Relaxed structures from a DFT study of N on O's site in amorphous InGaZnO4 (cooled at 3 K/ps)

They can include metastable forms and reference structures, such as a clean host or a free molecule. Learned potentials proposed many of the starting structures, and made any amorphous part.

A periodic cell (Ga24In24NO95Zn24, charge -1), relaxed in r2SCAN:
168
Lattice="12.8569 0 0 0 12.8569 0 0 0 12.8569" pbc="T T T"
Ga 2.518 1.229 0.236
In 7.972 2.879 0.247
Ga 9.68 7.352 0.207
O 9.87 9.141 0.218
Zn 2.376 11.133 0.337
O 1.171 12.736 0.459
Zn 10.208 12.83 0.613
O 6.467 4.462 0.692
O 6.684 9.242 0.697
Zn 0.047 7.005 0.776
O 3.853 7.136 0.91
In 5.481 0.5 1.049
Ga 4.699 4.036 0.952
O 11.042 6.382 0.995
O 8.067 6.81 1.016
Zn 4.336 9.027 1.028
O 4.126 2.204 1.149
Zn 0.335 3.699 1.157
O 0.156 8.844 1.167
O 1.068 5.476 1.428
Zn 7.496 10.942 1.357
In 11.208 10.114 1.498
O 9.238 3.847 1.628
O 7.045 1.671 1.734
O 1.491 2.189 1.656
O 9.248 11.592 1.818
O 11.264 0.88 2.008
O 2.817 10.229 2.061
Ga 6.811 8.078 2.191
O 5.944 11.724 2.229
In 0.37 0.332 2.367
Zn 10.441 2.551 2.372
In 7.848 5.166 2.43
O 4.027 4.551 2.578
Ga 11.095 5.568 2.681
O 5.074 8.751 2.813
O 12.797 11.108 2.759
O 11.853 3.873 2.858
In 1.238 9.185 2.916
In 3.017 2.685 3.039
In 4.219 6.719 3.038
O 6.367 6.481 3.128
Ga 1.277 5.803 3.188
O 8.088 8.937 3.197
O 3.419 0.131 3.33
In 4.36 10.961 3.309
O 10.871 9.332 3.439
Zn 9.523 12.642 3.413
Ga 7.354 2.122 3.456
O 2.238 7.341 3.485
O 9.549 6.026 3.614
O 12.449 6.449 3.7
O 9.14 1.723 3.768
O 7.096 3.873 3.93
Zn 9.677 7.993 4.003
O 1.707 4.218 4.083
O 0.82 1.329 4.28
O 6.323 1.158 4.63
Ga 7.628 10.002 4.578
Zn 12.771 3.639 4.745
In 11.863 10.62 4.683
O 8.351 11.691 4.8
O 10.951 12.527 4.804
Zn 6.164 5.274 4.946
O 5.848 10.567 4.884
O 3.657 2.496 5.106
O 4.289 5.91 5.122
O 0.573 9.089 5.111
In 2.561 0.324 5.151
O 3.25 10.568 5.309
Zn 9.652 2.429 5.441
O 0.753 11.856 5.379
Ga 12.398 0.604 5.501
Zn 3.043 4.407 5.501
Zn 9.583 5.757 5.634
O 11.684 2.369 5.743
Ga 5.383 2.234 5.787
In 12.635 7.105 5.752
O 10.583 7.435 5.835
In 6.553 12.247 5.937
O 8.272 8.984 5.988
O 7.598 6.131 6.132
O 5.445 8.139 6.146
Ga 1.602 10.394 6.14
O 0.059 5.068 6.22
Ga 4.609 9.762 6.323
Zn 9.655 12.078 6.397
O 5.823 3.851 6.532
O 9.502 4.038 6.452
Ga 4.144 6.795 6.805
Ga 7.094 7.777 6.833
O 11.032 10.603 6.766
O 9.486 1.173 7.023
Zn 9.976 8.954 7.001
O 5.776 0.971 7.117
O 3.099 8.326 7.103
O 2.758 0.297 7.174
O 2.977 5.082 7.337
O 12.296 0.28 7.417
In 7.73 4.485 7.513
O 5.316 10.974 7.509
O 7.99 11.796 7.508
In 11.199 2.215 7.819
O 0.437 7.195 7.966
N 1.087 10.373 7.956
Zn 4.583 3.992 8.082
In 0.963 4.899 8.076
O 5.378 6.245 8.101
Ga 12.237 11.309 8.123
Zn 1.271 0.96 8.185
In 7.812 0.923 8.323
Ga 1.671 8.553 8.259
O 0.341 2.736 8.496
In 4.382 0.298 8.587
O 7.376 8.371 8.559
O 7.446 2.888 8.742
O 10.193 8.34 8.793
O 3.804 2.352 8.924
O 8.741 5.666 8.92
In 6.947 10.571 8.934
Zn 11.78 7.42 9.344
Ga 8.732 7.411 9.435
O 6.29 12.704 9.598
O 10.516 2.863 9.683
Ga 2.004 11.033 9.735
O 1.083 12.684 9.718
O 11.506 11.252 9.786
O 11.768 5.55 9.924
Ga 5.241 6.26 9.929
O 2.275 9.041 9.914
O 5.214 4.4 10.043
O 3.71 11.75 9.99
O 8.803 0.456 10.146
O 1.58 4.572 10.081
Zn 9.903 4.682 10.162
Zn 6.857 3.408 10.463
O 5.67 9.864 10.508
O 8.415 10.187 10.527
In 0.28 2.61 10.65
In 3.394 3.444 10.656
O 3.716 6.908 10.715
Zn 4.021 8.819 10.72
Ga 10.095 1.521 10.896
O 11.932 8.411 10.997
In 10.433 9.891 11.012
O 6.447 6.968 11.081
Ga 7.231 0.342 11.153
Ga 0.264 5.432 11.172
O 11.841 1.173 11.317
O 8.999 7.358 11.296
O 8.397 4.255 11.45
In 12.732 12.187 11.429
O 2.12 2.07 11.518
Zn 0.852 8.813 11.471
O 1.3 10.679 11.546
Ga 4.806 11.396 11.503
In 7.24 8.866 11.62
O 6.534 1.952 11.744
O 1.229 6.824 11.953
O 12.624 3.976 12.177
Zn 7.383 5.761 12.225
O 3.863 9.986 12.333
O 6.457 12.024 12.348
O 3.559 4.558 12.439
Ga 3.046 6.335 12.366
O 9.32 1.391 12.552
O 11.2 11.373 12.596
O 3.826 12.69 12.759

A periodic cell (Ga24In24NO95Zn24, charge -1), relaxed in HSE06:
168
Lattice="12.8569 0 0 0 12.8569 0 0 0 12.8569" pbc="T T T"
In 7.964 2.877 0.239
Ga 9.678 7.357 0.206
O 9.907 9.138 0.225
Ga 2.523 1.235 0.256
Zn 2.374 11.148 0.343
O 1.166 12.753 0.465
Zn 10.213 12.844 0.62
O 6.463 4.462 0.686
O 6.716 9.237 0.684
Zn 0.042 7.009 0.767
Ga 4.702 4.036 0.95
O 3.836 7.138 0.909
O 11.038 6.383 0.995
O 8.072 6.811 1.008
Zn 4.301 9.025 1.029
In 5.469 0.485 1.088
O 4.129 2.209 1.183
Zn 0.327 3.698 1.168
O 0.148 8.836 1.208
O 1.038 5.476 1.446
Zn 7.511 10.927 1.38
In 11.228 10.12 1.5
O 9.203 3.836 1.632
O 7.035 1.668 1.728
O 1.502 2.192 1.672
O 9.255 11.609 1.821
O 11.279 0.9 2.002
O 2.817 10.218 2.065
Ga 6.809 8.086 2.184
O 5.944 11.699 2.221
In 0.36 0.329 2.363
Zn 10.429 2.559 2.377
In 7.837 5.173 2.414
O 4.009 4.58 2.557
Ga 11.098 5.584 2.682
O 5.075 8.753 2.801
O 12.807 11.111 2.764
O 11.832 3.885 2.875
In 1.246 9.185 2.924
In 3.002 2.746 3.033
In 4.218 6.729 3.029
O 6.358 6.488 3.103
Ga 1.269 5.815 3.196
O 8.069 8.95 3.203
In 4.37 10.938 3.315
O 3.472 0.056 3.374
Ga 7.364 2.135 3.443
O 10.857 9.373 3.44
Zn 9.516 12.639 3.431
O 2.24 7.344 3.469
O 9.541 6.048 3.586
O 12.445 6.442 3.727
O 9.142 1.727 3.775
O 7.07 3.882 3.894
Zn 9.682 8.013 3.981
O 1.694 4.234 4.095
O 0.83 1.283 4.271
O 6.363 1.168 4.637
Ga 7.621 9.999 4.596
In 11.875 10.623 4.683
Zn 12.744 3.678 4.769
O 8.348 11.683 4.818
O 10.961 12.52 4.809
Zn 6.159 5.274 4.942
O 5.851 10.578 4.894
In 2.562 0.298 5.139
O 3.671 2.502 5.059
O 4.287 5.924 5.116
O 0.567 9.077 5.111
O 3.249 10.536 5.323
O 0.756 11.835 5.394
Ga 12.409 0.591 5.5
Zn 9.676 2.405 5.462
Zn 3.061 4.406 5.494
Zn 9.546 5.776 5.599
Ga 5.386 2.229 5.767
O 11.711 2.357 5.774
In 12.617 7.103 5.772
O 10.579 7.438 5.815
In 6.557 12.251 5.943
O 8.257 8.98 5.998
O 7.576 6.136 6.142
Ga 1.604 10.369 6.144
O 0.05 5.079 6.248
O 5.434 8.144 6.16
Ga 4.618 9.768 6.328
O 9.463 4.052 6.391
Zn 9.657 12.067 6.404
O 5.819 3.843 6.518
Ga 4.135 6.798 6.802
Ga 7.079 7.778 6.844
O 11.035 10.593 6.765
O 9.508 1.163 7.046
Zn 9.973 8.943 6.996
O 5.759 0.962 7.095
O 3.083 8.31 7.11
O 2.774 0.327 7.155
O 2.97 5.064 7.328
O 12.309 0.257 7.419
In 7.741 4.473 7.492
O 5.336 10.961 7.514
O 7.984 11.808 7.518
In 11.235 2.155 7.847
O 0.433 7.196 7.971
N 1.093 10.368 7.962
Zn 4.594 3.995 8.079
In 0.978 4.886 8.076
O 5.35 6.249 8.102
Ga 12.239 11.284 8.121
Zn 1.28 0.936 8.184
In 7.825 0.924 8.331
Ga 1.667 8.548 8.265
O 0.35 2.719 8.524
In 4.384 0.317 8.582
O 7.368 8.373 8.563
O 7.42 2.881 8.707
O 10.178 8.293 8.77
O 3.82 2.354 8.94
O 8.709 5.652 8.923
In 6.949 10.575 8.936
Ga 8.715 7.399 9.437
Zn 11.766 7.403 9.351
O 10.472 2.848 9.646
O 6.287 12.72 9.576
Ga 2.011 11.037 9.741
O 1.094 12.682 9.73
O 11.51 11.231 9.785
O 11.767 5.541 9.948
Ga 5.24 6.264 9.927
O 2.275 9.046 9.915
O 5.212 4.41 10.042
O 3.716 11.764 9.987
O 1.594 4.571 10.069
Zn 9.9 4.674 10.148
O 8.782 0.474 10.169
Zn 6.874 3.425 10.439
O 5.679 9.88 10.51
O 8.423 10.17 10.522
In 0.326 2.576 10.664
In 3.408 3.45 10.654
O 3.735 6.925 10.732
Zn 4.024 8.837 10.72
Ga 10.091 1.535 10.895
O 11.929 8.427 10.983
In 10.432 9.893 11.028
Ga 7.192 0.365 11.138
O 6.464 6.972 11.059
O 11.845 1.157 11.245
Ga 0.276 5.405 11.168
O 9.001 7.374 11.297
Zn 0.853 8.811 11.437
In 12.723 12.174 11.417
O 2.154 2.077 11.533
O 8.396 4.257 11.451
O 1.298 10.682 11.549
Ga 4.8 11.408 11.507
In 7.235 8.866 11.606
O 6.545 1.981 11.727
O 1.226 6.805 11.952
O 12.658 3.944 12.167
Zn 7.386 5.766 12.222
O 3.867 10.001 12.332
O 6.423 12.059 12.335
O 3.57 4.561 12.432
Ga 3.049 6.334 12.362
O 9.367 1.439 12.564
O 11.206 11.378 12.601
O 3.82 12.701 12.788
